Relaxed surfaces of Ba5P32Th25La (P2/m)

Miller indices refer to the conventional cell with roughly a = 7.3 Å, b = 4.2 Å, c = 56.4 Å, beta = 92.6°. A slab's termination, or an adsorbate's site, needn't be the most stable one. Unless it was free, the lattice is the bulk crystal's, which may come from another functional.

A (001) slab with Ba beyond the crystal's formula (6 Ba, 1 La, 32 P and 25 Th atoms), relaxed in r2SCAN:
64
Lattice="4.2102 0 0 0 7.2773 0 0 0 72.1518" pbc="T T F"
Ba 0 0.016 8.288
P 2.105 6.051 10.083
P 0 2.339 10.197
Th 2.105 1.191 11.734
Th 0 4.773 11.657
P 2.105 3.611 13.407
P 0 7.201 13.418
Th 0 2.381 15.104
Th 2.105 6.014 15.111
P 2.105 1.166 16.762
P 0 4.804 16.766
Th 2.105 3.588 18.424
Th 0 7.231 18.423
P 0 2.379 20.117
P 2.105 6.019 20.117
Th 2.105 1.169 21.816
Th 0 4.807 21.816
P 2.105 3.596 23.399
P 0 7.233 23.4
Ba 0 2.383 25.556
Ba 2.105 6.023 25.556
P 2.105 3.595 27.72
P 0 7.237 27.723
Th 2.105 1.17 29.302
Th 0 4.806 29.299
P 0 2.388 31.011
P 2.105 6.014 31.001
Th 2.105 3.594 32.713
Th 0 7.231 32.685
P 2.105 1.13 34.337
P 0 4.839 34.369
La 0 2.379 36.076
Th 2.105 6.018 36.076
P 2.105 3.629 37.815
P 0 7.197 37.782
Th 2.105 1.164 39.438
Th 0 4.805 39.467
P 0 2.371 41.141
P 2.105 6.022 41.151
Th 2.105 3.589 42.85
Th 0 7.23 42.853
P 2.105 1.164 44.431
P 0 4.799 44.429
Ba 0 2.375 46.596
Ba 2.105 6.013 46.596
P 2.105 1.162 48.753
P 0 4.803 48.752
Th 2.105 3.59 50.336
Th 0 7.229 50.336
P 0 2.38 52.034
P 2.105 6.017 52.035
Th 2.105 1.17 53.728
Th 0 4.805 53.729
P 2.105 3.592 55.39
P 0 7.232 55.386
Th 0 2.377 57.048
Th 2.105 6.022 57.041
P 2.105 1.147 58.744
P 0 4.835 58.733
Th 2.105 3.567 60.418
Th 0 7.263 60.495
P 0 2.42 61.955
P 2.105 5.985 62.069
Ba 0 4.743 63.864

A (001) slab (10 Ba, 2 La, 64 P and 50 Th atoms), relaxed in r2SCAN:
126
Lattice="7.2773 0 0 0 8.4204 0 0 0 72.1518" pbc="T T F"
Ba 7.247 0 8.254
P 2.323 0 10.17
P 6.041 2.038 10.155
P 6.041 6.382 10.155
P 2.374 4.21 10.254
Th 4.814 4.21 11.501
Th 4.764 0 11.616
Th 1.18 2.134 11.627
Th 1.18 6.286 11.627
P 7.221 0 13.434
P 3.607 2.114 13.408
P 7.2 4.21 13.419
P 3.607 6.306 13.408
Th 2.377 0 15.12
Th 6.015 2.106 15.123
Th 2.384 4.21 15.123
Th 6.015 6.314 15.123
P 4.803 0 16.759
P 1.167 2.105 16.757
P 4.803 4.21 16.761
P 1.167 6.316 16.757
Th 7.233 0 18.419
Th 3.59 2.104 18.418
Th 7.231 4.21 18.414
Th 3.59 6.317 18.418
P 2.381 0 20.12
P 6.019 2.106 20.119
P 2.379 4.21 20.119
P 6.019 6.314 20.119
Th 4.805 0 21.818
Th 1.168 2.104 21.82
Th 4.807 4.21 21.82
Th 1.168 6.316 21.82
P 7.234 0 23.398
P 3.596 2.106 23.399
P 7.234 4.21 23.399
P 3.596 6.315 23.399
Ba 2.386 0 25.558
Ba 6.025 2.105 25.559
Ba 2.385 4.21 25.558
Ba 6.025 6.315 25.559
P 7.236 0 27.722
P 3.595 2.105 27.721
P 7.236 4.21 27.722
P 3.595 6.315 27.721
Th 4.805 0 29.298
Th 1.168 2.105 29.301
Th 4.805 4.21 29.298
Th 1.168 6.315 29.301
P 2.387 0 31.01
P 6.013 2.105 31.001
P 2.387 4.21 31.01
P 6.013 6.315 31.001
Th 7.231 0 32.682
Th 3.594 2.105 32.712
Th 7.231 4.21 32.682
Th 3.594 6.315 32.712
P 1.129 2.105 34.336
P 1.129 6.315 34.336
P 4.839 0 34.369
P 4.839 4.21 34.369
La 2.379 0 36.076
Th 6.018 2.105 36.076
La 2.379 4.21 36.076
Th 6.018 6.315 36.076
P 7.197 0 37.783
P 3.629 2.105 37.816
P 7.197 4.21 37.783
P 3.629 6.315 37.816
Th 1.165 2.105 39.44
Th 1.165 6.315 39.44
Th 4.805 0 39.469
Th 4.805 4.21 39.469
P 2.372 0 41.142
P 2.372 4.21 41.142
P 6.023 2.105 41.151
P 6.023 6.315 41.151
Th 7.231 0 42.854
Th 3.59 2.105 42.851
Th 7.231 4.21 42.854
Th 3.59 6.315 42.851
P 4.8 0 44.43
P 1.164 2.105 44.431
P 4.8 4.21 44.43
P 1.164 6.315 44.431
Ba 2.373 0 46.594
Ba 6.011 2.105 46.593
Ba 2.373 4.21 46.594
Ba 6.011 6.315 46.593
P 4.802 0 48.753
P 1.163 2.104 48.753
P 4.802 4.21 48.754
P 1.163 6.316 48.753
Th 7.229 0 50.332
Th 3.591 2.106 50.332
Th 7.231 4.21 50.333
Th 3.591 6.315 50.332
P 2.379 0 52.033
P 6.017 2.104 52.033
P 2.378 4.21 52.032
P 6.017 6.316 52.033
Th 4.805 0 53.738
Th 1.168 2.106 53.734
Th 4.803 4.21 53.733
Th 1.168 6.314 53.734
P 7.233 0 55.391
P 3.592 2.105 55.395
P 7.233 4.21 55.393
P 3.592 6.315 55.395
Th 2.374 0 57.029
Th 6.021 2.104 57.029
Th 2.382 4.21 57.031
Th 6.021 6.316 57.029
P 4.836 0 58.733
P 1.152 2.096 58.744
P 4.815 4.21 58.718
P 1.152 6.325 58.744
Th 3.579 2.076 60.525
Th 7.272 4.21 60.536
Th 3.579 6.344 60.525
Th 7.222 0 60.651
P 2.385 0 61.898
P 5.995 2.172 61.997
P 2.436 4.21 61.981
P 5.995 6.248 61.997
Ba 4.789 4.21 63.897
